Relaxed structures from a DFT study of these cases:
- the reaction O-H* + Ru(PhEt)(Et-chd) → O-Ru(Et-chd)(PhEt·H)* (Ru(PhEt)(Et-chd) = (1-ethyl-1,4-cyclohexadiene)(ethylbenzene)ruthenium) on amorphous SiO2 with 4.1 OH per nm²
- the reaction Ru(PhEt)(Et-chd) → Ru(PhEt)* + Et-chd (with further changes of bonds; Ru(PhEt)(Et-chd) = (1-ethyl-1,4-cyclohexadiene)(ethylbenzene)ruthenium) on amorphous SiO2 with 4.1 OH per nm²
- (1-ethyl-1,4-cyclohexadiene)(ethylbenzene)ruthenium adsorbed on amorphous SiO2 with 4.1 OH per nm²
- the reaction O-H* + Ru(PhEt)(Et-chd) → O-Ru(PhEt)(Et-chd·H)* (Ru(PhEt)(Et-chd) = (1-ethyl-1,4-cyclohexadiene)(ethylbenzene)ruthenium) on amorphous SiO2 with 4.1 OH per nm²

They can include metastable forms and reference structures, such as a clean host or a free molecule. Learned potentials proposed many of the starting structures, and made any amorphous part.

A slab (C16H34O60RuSi29), relaxed in r2SCAN+rVV10 with the first 34 atoms held:
140
Lattice="12.0481 0 0 -0.1842 12.0409 0 0 0 32.5" pbc="T T F"
H 6.495 8.504 6
H 1.397 2.37 6.221
H 5.891 4.253 6.189
H 11.44 11.547 6.236
O 0.269 11.59 6.618
O 0.771 2.226 6.933
O 8.161 3.645 7.092
H 10.634 4.226 7.212
Si 6.606 3.958 7.436
Si 6.571 8.685 7.449
Si 0.771 0.764 7.654
O 7.192 10.182 7.744
H 2.94 4.14 7.884
Si 9.444 3.98 8.027
O 5.941 2.668 8.148
O 7.549 7.546 8.092
O 5.076 8.57 8.086
O 2.237 0.405 8.21
O 6.488 5.182 8.481
O 9.145 0.083 8.704
O 11.695 0.874 8.784
O 9.067 5.368 8.81
O 3.884 10.753 8.875
O 9.703 2.679 8.951
Si 7.654 6.183 8.968
Si 7.948 10.878 9
Si 3.326 0.06 9.346
Si 10.2 1.178 9.301
Si 4.285 9.267 9.312
O 8.806 9.659 9.647
O 2.968 8.441 9.835
O 6.863 11.426 10.101
O 5.329 9.28 10.562
O 2.308 11.819 10.685
Si 3.033 4.299 9.331
O 3.037 5.895 9.457
O 4.467 1.164 9.659
Si 5.368 2.507 9.661
O 4.4 3.747 9.994
O 1.829 3.601 10.161
O 7.32 6.417 10.536
Si 2.85 7.019 10.571
O 6.555 2.585 10.768
O 10.368 1.104 10.902
Si 9.187 9.467 11.221
O 1.401 6.775 11.26
O 11.744 3.296 11.525
O 10.656 10.021 11.541
O 4.126 7.034 11.587
O 9.052 3.186 11.735
Si 1.309 3.325 11.672
O 9.002 7.951 11.711
Si 7.109 11.493 11.699
Si 10.468 2.388 11.898
Si 4.965 8.402 11.913
O 7.999 0.848 12.043
Si 7.633 2.421 11.966
Si 7.659 7.069 11.972
Si 2 0.286 12.14
O 8.148 10.337 12.106
O 1.953 1.922 12.22
O 0.32 11.803 12.393
O 6.407 7.986 12.494
O 1.698 4.587 12.651
Si 1.163 6.136 12.741
O 5.849 11.343 12.701
O 3.986 9.266 12.861
Si 11.376 10.628 12.856
O 7.937 6.031 13.169
O 11.71 6.16 13.347
O 2.758 11.629 13.27
O 10.734 1.891 13.402
O 7.101 2.78 13.437
O 0.164 9.381 13.459
O 1.949 7.223 13.68
H 4.082 5.152 13.754
O 10.292 11.316 13.887
H 5.727 4.604 14.037
Si 3.374 10.284 13.959
H 4.583 2.42 14.12
Si 5.963 11.303 14.348
Si 1.147 8.471 14.383
H 8.001 10.381 14.37
Si 10.276 0.805 14.495
C 4.731 4.632 14.476
Si 8.266 6.401 14.742
O 9.708 7.174 14.737
C 4.271 3.231 14.768
O 7.154 10.297 14.826
O 6.262 0.753 14.9
O 8.761 1.178 14.911
Si 7.321 1.987 14.869
Si 11.197 6.573 14.864
O 2.286 9.505 14.886
O 4.58 10.717 14.934
H 7.095 8.317 15.11
O 7.155 7.388 15.377
O 0.167 7.73 15.444
O 8.455 5.081 15.629
H 2.752 2.004 15.685
C 3.242 2.973 15.664
O 11.284 0.978 15.758
H 7.808 4.302 15.784
C 4.769 5.296 15.826
O 11.228 5.299 15.855
O 7.048 3.031 16.024
H 10.338 4.919 15.977
H 5.427 6.141 15.984
H 11.28 0.294 16.429
H 0.811 3.648 16.747
C 2.881 3.956 16.65
C 3.693 5.122 16.701
Ru 5.004 3.316 16.921
H 5.465 0.522 17.237
C 1.629 3.767 17.464
H 3.547 5.812 17.522
C 5.447 1.387 17.887
H 1.148 5.841 17.859
H 7.589 1.647 18.009
H 1.681 2.818 18.008
H 3.304 1.424 18.094
C 4.24 1.89 18.383
H 7.273 4.048 18.425
C 1.272 4.905 18.407
C 6.696 1.869 18.59
C 6.463 3.361 18.647
H 0.324 4.693 18.902
H 5.757 5.916 19.012
C 5.277 3.844 19.167
H 2.026 5.057 19.183
H 6.821 1.427 19.591
C 4.275 2.791 19.597
C 5.146 5.261 19.639
H 4.111 5.599 19.555
H 3.298 3.24 19.783
H 4.581 2.266 20.516
C 5.584 5.377 21.103
H 6.63 5.086 21.217
H 5.472 6.401 21.46
H 4.983 4.73 21.745
